Relaxed structures: Fm-3m Ag(110) on Immm LiC(112)

6 cells of Ag(110) on 3 of LiC(112), with [001] along [11-1]; the film is strained by +1.5% and −1.8% in the plane and +0.7% along its normal. The learned potential PET-MAD placed the film on the substrate, for up to three pairs of terminations. DFT then relaxed up to 6 Å on each side of the interface, with the rest of the substrate held and the rest of the film rigid, and the same atoms of each slab alone.

The interface (Ag48C60Li60), relaxed in r2SCAN+rVV10:
168
Lattice="4.012 0 0 -0.1512 17.5772 0 0 0 43.2" pbc="T T F"
C -0.028 3.183 6.635
C 1.259 9.042 6.635
C 2.546 14.901 6.635
Li 2.092 2.285 6.778
Li 3.38 8.144 6.778
Li 0.654 14.003 6.778
Li 2.705 4.927 6.904
Li -0.02 10.786 6.904
Li 1.267 16.645 6.904
C 0.766 4.074 7.001
C 2.053 9.934 7.001
C 3.34 15.793 7.001
C 1.608 0.654 8.388
C 2.895 6.513 8.388
C 0.17 12.373 8.388
Li 0.955 5.475 8.664
Li 2.242 11.334 8.664
Li 3.529 17.193 8.664
Li 0.225 2.548 8.763
Li 1.512 8.407 8.763
Li 2.799 14.266 8.763
C 2.304 1.489 9
C 3.591 7.348 9
C 0.866 13.207 9
C 0.451 3.975 10.44
C 1.738 9.834 10.44
C 3.025 15.693 10.44
Li 2.548 2.923 10.646
Li 3.835 8.782 10.646
Li 1.11 14.641 10.646
Li 1.841 0.016 10.716
Li 3.128 5.875 10.716
Li 0.403 11.734 10.716
C 1.211 4.838 10.924
C 2.498 10.697 10.924
C 3.785 16.556 10.924
C 2.063 1.436 12.379
C 3.35 7.295 12.379
C 0.625 13.154 12.379
Li 0.149 0.395 12.591
Li 1.436 6.254 12.591
Li 2.723 12.113 12.591
Li 0.715 3.341 12.676
Li 2.002 9.2 12.676
Li 3.289 15.059 12.676
C 2.813 2.299 12.888
C 0.088 8.158 12.888
C 1.375 14.017 12.888
C 0.936 4.754 14.333
C 2.223 10.613 14.333
C 3.51 16.472 14.333
Li 3.034 3.713 14.545
Li 0.309 9.572 14.545
Li 1.596 15.431 14.545
Li 2.314 0.8 14.63
Li 3.601 6.659 14.63
Li 0.876 12.518 14.63
C 1.687 5.618 14.841
C 2.974 11.477 14.841
C 0.249 17.336 14.841
C 2.535 2.213 16.287
C 3.822 8.072 16.287
C 1.097 13.932 16.287
Li 0.621 1.172 16.498
Li 1.908 7.031 16.498
Li 3.195 12.89 16.498
Li 1.188 4.118 16.583
Li 2.475 9.977 16.583
Li 3.762 15.836 16.583
C 3.286 3.077 16.795
C 0.561 8.936 16.795
C 1.848 14.795 16.795
C 1.409 5.532 18.241
C 2.696 11.391 18.241
C -0.029 17.25 18.241
Li 2.787 1.578 18.537
Li 3.507 4.49 18.452
Li 0.062 7.436 18.537
Li 0.782 10.349 18.452
Li 1.349 13.296 18.537
Li 2.069 16.208 18.452
C 0.873 0.536 18.749
C 2.16 6.395 18.749
C 3.447 12.254 18.749
C 3.003 2.972 20.238
C 0.247 8.835 20.239
C 1.599 14.738 20.17
Li 3.691 13.709 20.342
Li 1.094 1.933 20.434
Li 2.343 7.791 20.447
Li 2.948 10.747 20.434
Li 1.629 4.901 20.531
Li 0.268 16.635 20.482
C 1.019 9.727 20.655
C 2.361 15.59 20.675
C 3.734 3.845 20.755
C 3.199 12.25 22.038
Li 1.241 11.27 22.13
C 0.679 0.419 22.177
C 1.809 6.324 22.203
Li 3.899 5.285 22.401
Li 1.935 14.119 22.372
Li 2.644 16.959 22.355
Li 3.264 2.326 22.529
Li 0.388 8.338 22.551
C -0.037 13.057 22.598
C 1.361 1.266 22.795
C 2.479 7.192 22.805
C 1.107 10.219 23.949
Li 3.029 11.258 24.001
C 2.31 15.455 24.078
C 3.39 3.722 24.204
Li 0.38 14.409 24.2
Li 1.513 2.709 24.405
Li 1.003 17.276 24.446
Li 1.984 5.618 24.452
Li 2.378 8.512 24.509
C 0.114 4.65 24.644
C 0.285 9.536 24.603
C 3.086 16.246 24.679
Ag 3.547 0.042 26.479
Ag 3.632 2.918 26.509
Ag 3.828 5.937 26.503
Ag 3.829 8.844 26.624
Ag 3.68 11.835 26.623
Ag 3.488 14.69 26.618
Ag 1.618 1.503 27.84
Ag 1.722 4.433 27.946
Ag 1.81 7.342 27.893
Ag 1.733 10.323 27.999
Ag 1.588 13.247 27.957
Ag 1.476 16.182 27.989
Ag 3.674 0.08 29.378
Ag 3.698 2.974 29.376
Ag 3.742 5.902 29.389
Ag 3.729 8.819 29.413
Ag 3.577 14.709 29.439
Ag 3.655 11.77 29.453
Ag 1.699 1.525 30.821
Ag 1.706 4.44 30.846
Ag 1.702 7.36 30.836
Ag 1.664 10.294 30.868
Ag 1.616 13.237 30.85
Ag 1.575 16.182 30.86
Ag 3.741 0.051 32.309
Ag 3.716 2.981 32.309
Ag 3.691 5.91 32.309
Ag 3.666 8.84 32.309
Ag 3.641 11.769 32.309
Ag 3.616 14.699 32.309
Ag 1.722 1.518 33.742
Ag 1.696 4.447 33.742
Ag 1.671 7.377 33.742
Ag 1.646 10.306 33.742
Ag 1.621 13.236 33.742
Ag 1.596 16.166 33.742
Ag 3.739 0.051 35.242
Ag 3.714 2.98 35.242
Ag 3.689 5.91 35.242
Ag 3.664 8.839 35.242
Ag 3.639 11.769 35.242
Ag 3.613 14.698 35.242
Ag 1.719 1.515 36.581
Ag 1.694 4.444 36.581
Ag 1.669 7.374 36.581
Ag 1.643 10.304 36.581
Ag 1.618 13.233 36.581
Ag 1.593 16.163 36.581

The strained slab of Fm-3m Ag(110) alone (Ag48), relaxed in r2SCAN+rVV10:
48
Lattice="4.012 0 0 -0.1512 17.5772 0 0 0 23.04" pbc="T T F"
Ag 3.747 0.054 6.501
Ag 3.722 2.982 6.502
Ag 3.697 5.912 6.502
Ag 3.672 8.841 6.501
Ag 3.647 11.771 6.501
Ag 3.621 14.7 6.502
Ag 1.704 4.447 7.849
Ag 1.679 7.377 7.849
Ag 1.654 10.306 7.849
Ag 1.628 13.236 7.85
Ag 1.603 16.165 7.848
Ag 1.729 1.518 7.85
Ag 3.748 0.052 9.345
Ag 3.723 2.982 9.345
Ag 3.698 5.912 9.345
Ag 3.672 8.842 9.345
Ag 3.647 11.771 9.345
Ag 3.622 14.701 9.345
Ag 1.73 1.517 10.772
Ag 1.705 4.447 10.772
Ag 1.68 7.376 10.772
Ag 1.654 10.306 10.772
Ag 1.629 13.235 10.772
Ag 1.604 16.165 10.772
Ag 3.749 0.052 12.249
Ag 3.724 2.981 12.249
Ag 3.699 5.911 12.249
Ag 3.673 8.84 12.249
Ag 3.648 11.77 12.249
Ag 3.623 14.7 12.249
Ag 1.729 1.519 13.682
Ag 1.704 4.448 13.682
Ag 1.679 7.378 13.682
Ag 1.654 10.307 13.682
Ag 1.628 13.237 13.682
Ag 1.603 16.166 13.682
Ag 3.747 0.051 15.183
Ag 3.722 2.981 15.183
Ag 3.696 5.91 15.183
Ag 3.671 8.84 15.183
Ag 3.646 11.769 15.183
Ag 3.621 14.699 15.183
Ag 1.726 1.516 16.521
Ag 1.701 4.445 16.521
Ag 1.676 7.375 16.521
Ag 1.651 10.304 16.521
Ag 1.626 13.234 16.521
Ag 1.6 16.163 16.521
